Relaxed surfaces of Mg2ZnS3 (Cc)

Miller indices refer to the conventional cell with roughly a = 6.9 Å, b = 11.9 Å, c = 6.9 Å, beta = 109.4°. A slab's termination, or an adsorbate's site, needn't be the most stable one. Unless it was free, the lattice is the bulk crystal's, which may come from another functional.

A (33-1) slab (24 Mg, 36 S and 12 Zn atoms), relaxed in r2SCAN+rVV10 with the first 24 atoms held:
72
Lattice="6.8038 0 0 -0.0319 19.2104 0 0 0 24.2463" pbc="T T F"
Mg 0.834 0.011 11.131
S 0.813 2.439 11.084
Zn 5.349 16.014 11.134
S 5.32 18.364 11.103
Mg 3.117 3.216 11.151
S 3.084 5.647 11.189
Mg 5.388 6.418 11.156
S 5.367 8.849 11.2
Mg 0.875 9.616 11.164
S 0.92 12.044 11.155
Zn 3.132 12.812 11.16
S 3.168 15.163 11.166
S 6.465 15.251 13.046
Mg 4.268 0.02 13.118
Mg 6.559 3.219 13.126
S 6.604 5.646 13.117
Zn 2.013 6.414 13.122
S 2.048 8.765 13.128
Zn 4.229 9.616 13.096
S 4.201 11.967 13.065
Mg 6.486 12.824 13.093
Mg 1.966 16.029 13.114
S 4.247 2.451 13.162
S 1.932 18.46 13.151
S 0.793 2.543 7.131
S 3.191 5.675 7.1
S 5.38 8.776 7.145
S 0.7 11.948 7.102
S 2.99 15.227 7.071
S 5.25 18.53 7.139
Mg 2.977 3.364 7.526
Mg 2.817 12.923 7.517
Mg 0.608 0.24 7.568
Mg 5.07 16.217 7.554
Zn 5.14 6.603 7.679
Zn 0.507 9.787 7.668
Zn 6.557 3.188 9.09
Mg 1.997 6.381 9.081
S 1.947 8.81 9.138
Mg 4.251 9.591 9.136
Mg 6.515 12.799 9.146
Mg 2.001 15.995 9.137
Zn 4.284 19.2 9.13
S 4.356 2.346 9.215
S 6.509 5.543 9.163
S 4.215 12.019 9.242
S 6.487 15.241 9.232
S 2.049 18.44 9.183
S 3.108 5.538 15.005
S 5.388 8.842 14.992
Zn 0.901 -0.001 15.135
S 0.928 2.351 15.095
Zn 3.138 3.186 15.128
Mg 5.395 6.406 15.121
S 0.853 12.041 15.093
S 3.109 15.261 15.115
Mg 5.415 16.046 15.14
S 5.438 18.474 15.094
Mg 0.897 9.597 15.16
Mg 3.154 12.826 15.16
Zn 6.275 13.062 16.591
Zn 1.651 16.227 16.573
Mg 3.95 0.207 16.692
Mg 6.265 3.37 16.724
Mg 1.768 6.554 16.73
Mg 4.083 9.818 16.749
S 4.098 2.516 17.126
S 6.532 15.227 17.134
S 1.814 18.406 17.093
S 6.437 5.67 17.173
S 1.979 8.856 17.187
S 4.322 12.133 17.161

A (13-3) slab (24 Mg, 36 S and 12 Zn atoms), relaxed in r2SCAN+rVV10 with the first 24 atoms held:
72
Lattice="11.7728 0 0 -3.9271 11.1127 0 0 0 24.261" pbc="T T F"
Mg 4.446 0.707 11.149
Mg 8.358 0.676 11.13
S 2.479 4.818 11.08
S -1.478 4.916 11.141
Zn 8.361 6.233 11.138
Mg 4.44 6.257 11.144
S -1.491 10.456 11.13
Zn 0.54 0.714 11.165
S 6.456 4.872 11.22
Mg 0.541 6.279 11.163
S 2.467 10.339 11.157
S 6.473 10.475 11.152
S 8.371 7.598 13.041
S 0.514 2.007 13.117
S 4.52 2.143 13.112
S 8.328 2.123 13.09
Mg 2.477 3.456 13.091
Zn 6.432 3.494 13.125
Mg 10.339 3.488 13.109
S 4.414 7.696 13.101
Mg -1.44 9.037 13.104
Zn 2.48 9.013 13.099
Mg 6.433 9.059 13.123
S 0.575 7.653 13.181
S 2.462 4.688 7.124
S -1.51 4.844 7.105
S 6.463 4.861 7.119
S -1.462 10.357 7.052
S 6.357 10.402 7.101
S 2.543 10.312 7.197
Mg 4.454 0.409 7.523
Mg 0.515 0.47 7.539
Mg 0.518 5.968 7.541
Mg 4.416 5.964 7.519
Zn 8.372 0.291 7.672
Zn 8.369 5.888 7.685
S 8.353 2.051 9.13
Zn 2.475 3.502 9.113
Mg 6.411 3.523 9.133
Mg 10.32 3.499 9.116
Mg -1.459 9.054 9.085
Mg 6.401 9.06 9.117
S 4.401 2.149 9.174
S 8.356 7.586 9.218
S 0.576 7.714 9.185
S 4.385 7.694 9.18
Zn 2.487 9.078 9.155
S 0.568 2.13 9.278
S 6.413 4.82 15.04
S 2.492 10.402 14.987
Zn 0.533 0.736 15.142
Mg 4.473 0.743 15.132
Mg 8.376 0.73 15.133
S -1.349 4.929 15.082
S 2.432 4.927 15.06
Mg 4.456 6.284 15.133
Mg 8.383 6.258 15.117
S -1.477 10.49 15.072
S 6.473 10.461 15.124
Zn 0.542 6.33 15.157
Zn 6.419 3.121 16.57
Zn 6.438 8.699 16.585
Mg 2.501 3.197 16.721
Mg 10.351 3.192 16.736
Mg 2.516 8.72 16.689
Mg -1.462 8.756 16.731
S 0.543 1.94 17.117
S 8.31 2.074 17.144
S 0.525 7.529 17.133
S 4.552 7.624 17.145
S 8.304 7.592 17.134
S 4.532 2.068 17.156

A (010) slab (8 Mg, 12 S and 4 Zn atoms), relaxed in r2SCAN+rVV10:
24
Lattice="6.785 0 0 -2.2461 6.4116 0 0 0 24.2718" pbc="T T F"
S 0.063 2.442 7.06
S 2.257 5.559 7.109
Mg 6.62 0.13 7.534
Zn 2.004 3.397 7.644
S 3.418 2.401 9.142
Mg -1.064 3.172 9.071
Mg 1.203 6.379 9.126
S -1.089 5.59 9.294
S 0.04 2.314 11.102
Mg 2.323 3.169 11.194
S 2.365 5.626 11.181
Zn -2.192 6.387 11.221
Mg -1.069 3.169 13.078
S -1.028 5.626 13.091
Zn 1.2 6.387 13.051
S 3.433 2.314 13.17
S 2.303 5.59 14.978
S 0.025 2.401 15.129
Mg -2.189 6.379 15.146
Mg 2.328 3.172 15.201
Zn 5.396 3.397 16.627
Mg 3.228 0.13 16.738
S 3.455 2.442 17.212
S -1.135 5.559 17.163

A (101) slab (24 Mg, 36 S and 12 Zn atoms), relaxed in r2SCAN+rVV10 with the first 24 atoms held:
72
Lattice="11.0756 0 0 0 11.7903 0 0 0 24.2524" pbc="T T F"
Mg 8.296 0.987 11.139
S 4.098 2.876 11.143
S 9.636 3.019 11.143
Mg 2.759 4.908 11.139
S 4.164 6.889 11.088
Mg 8.292 8.81 11.146
Mg 2.755 8.875 11.146
S 9.702 10.796 11.088
Zn 2.757 0.956 11.151
Zn 8.295 4.939 11.151
S 9.697 6.814 11.201
S 4.159 10.871 11.201
S 1.393 0.994 13.052
Mg 5.521 2.915 13.11
Mg 11.059 2.98 13.11
S 6.93 4.901 13.052
Mg 5.525 6.882 13.103
Zn 11.061 6.851 13.115
S 1.326 8.771 13.107
S 6.864 8.914 13.107
Zn 5.524 10.834 13.115
Mg 11.063 10.803 13.103
S 6.926 0.919 13.165
S 1.388 4.976 13.165
S 9.706 2.888 7.09
S 4.169 3.007 7.09
S 9.739 6.882 7.059
S 4.201 10.803 7.059
S 4.267 6.794 7.174
S 9.805 10.892 7.174
Mg 3.003 0.988 7.517
Mg 8.541 4.907 7.517
Mg 3.049 8.805 7.512
Mg 8.587 8.88 7.512
Zn 8.69 0.986 7.672
Zn 3.153 4.91 7.672
S 6.927 0.985 9.125
Mg 11.04 2.926 9.11
Mg 5.502 2.969 9.11
S 1.389 4.91 9.125
Zn 5.498 6.862 9.136
Mg 11.029 6.883 9.101
Mg 5.491 10.803 9.101
Zn 11.036 10.824 9.136
S 6.854 8.783 9.169
S 1.316 8.902 9.169
S 1.355 0.922 9.267
S 6.893 4.973 9.267
S 9.687 6.882 14.999
S 4.149 10.803 14.999
Mg 2.734 0.987 15.112
S 9.615 2.876 15.081
S 4.077 3.019 15.081
Mg 8.272 4.908 15.112
S 4.113 6.813 15.112
Mg 2.728 8.829 15.143
Mg 8.266 8.857 15.143
S 9.651 10.873 15.112
Zn 8.236 0.971 15.161
Zn 2.698 4.924 15.161
Zn 5.862 6.858 16.587
Zn 0.324 10.827 16.587
Mg 0.266 2.903 16.744
Mg 5.804 2.992 16.744
Mg 0.291 6.899 16.706
Mg 5.829 10.787 16.706
S 7.015 0.995 17.124
S 1.477 4.9 17.124
S 1.436 0.898 17.154
S 6.974 4.997 17.154
S 6.926 8.747 17.154
S 1.388 8.938 17.154

A (001) slab (8 Mg, 12 S and 4 Zn atoms), relaxed in r2SCAN+rVV10 with the first 6 atoms held:
24
Lattice="6.7937 0 0 3.3968 5.8951 0 0 0 27.0439" pbc="T T F"
Mg 4.552 0.987 12.703
Mg 7.956 2.915 12.706
Zn 4.56 4.939 12.713
S 3.462 3.019 13.48
S 6.773 4.901 13.474
S 6.842 0.919 13.563
S 6.762 5.072 7.984
Mg 5.912 3.328 9.48
Mg 8.741 4.96 9.464
Zn 2.555 0.663 9.578
S 8.156 2.714 10.32
S 4.726 1.263 10.371
S 4.366 5 10.467
Zn 6.88 0.873 15.804
Mg 6.823 4.861 15.824
Mg 3.468 2.873 15.874
S 9.117 4.929 16.691
S 2.216 0.932 16.92
S 5.737 2.905 16.919
Mg 7.367 2.018 18.715
Mg 5.556 4.9 18.763
Zn 9.01 4.999 19.012
S 7.352 4 20.043
S 0.484 0.059 20.076

A (010) slab (12 Mg, 18 S and 6 Zn atoms), relaxed in r2SCAN+rVV10 with the first 20 atoms held:
36
Lattice="6.785 0 0 -2.2461 6.4116 0 0 0 30.167" pbc="T T F"
S -0.009 2.351 11.142
Mg 2.267 3.207 11.149
Zn 0.004 0.012 11.18
S 2.322 5.652 11.217
Zn 3.397 0.012 13.092
S 3.384 2.351 13.13
Mg 5.66 3.207 13.123
S -1.07 5.652 13.055
S 2.238 5.641 15.012
Mg -0.002 0.009 15.051
Mg 2.268 3.215 15.116
S -0.031 2.435 15.155
Mg 3.39 0.001 17.044
S -1.132 5.557 17.037
S 3.445 2.446 17.112
Zn -1.119 3.218 17.075
Mg 6.783 0.001 19.018
S 0.053 2.446 18.95
Zn 2.274 3.218 18.987
S 2.261 5.557 19.025
S 0.01 2.476 7.071
S 2.213 5.594 7.121
Mg 6.582 0.158 7.522
Zn 1.955 3.429 7.635
S 3.376 2.427 9.121
Mg -1.103 3.197 9.096
Mg 1.172 6.404 9.153
S -1.126 5.62 9.279
S 3.389 2.414 20.888
Mg -1.097 3.198 21.014
S -1.139 5.633 21.046
Mg 1.166 6.403 21.071
Zn 6.47 0.223 22.532
Mg 2.067 3.364 22.645
S -0.056 2.388 23.046
S 2.279 5.682 23.096
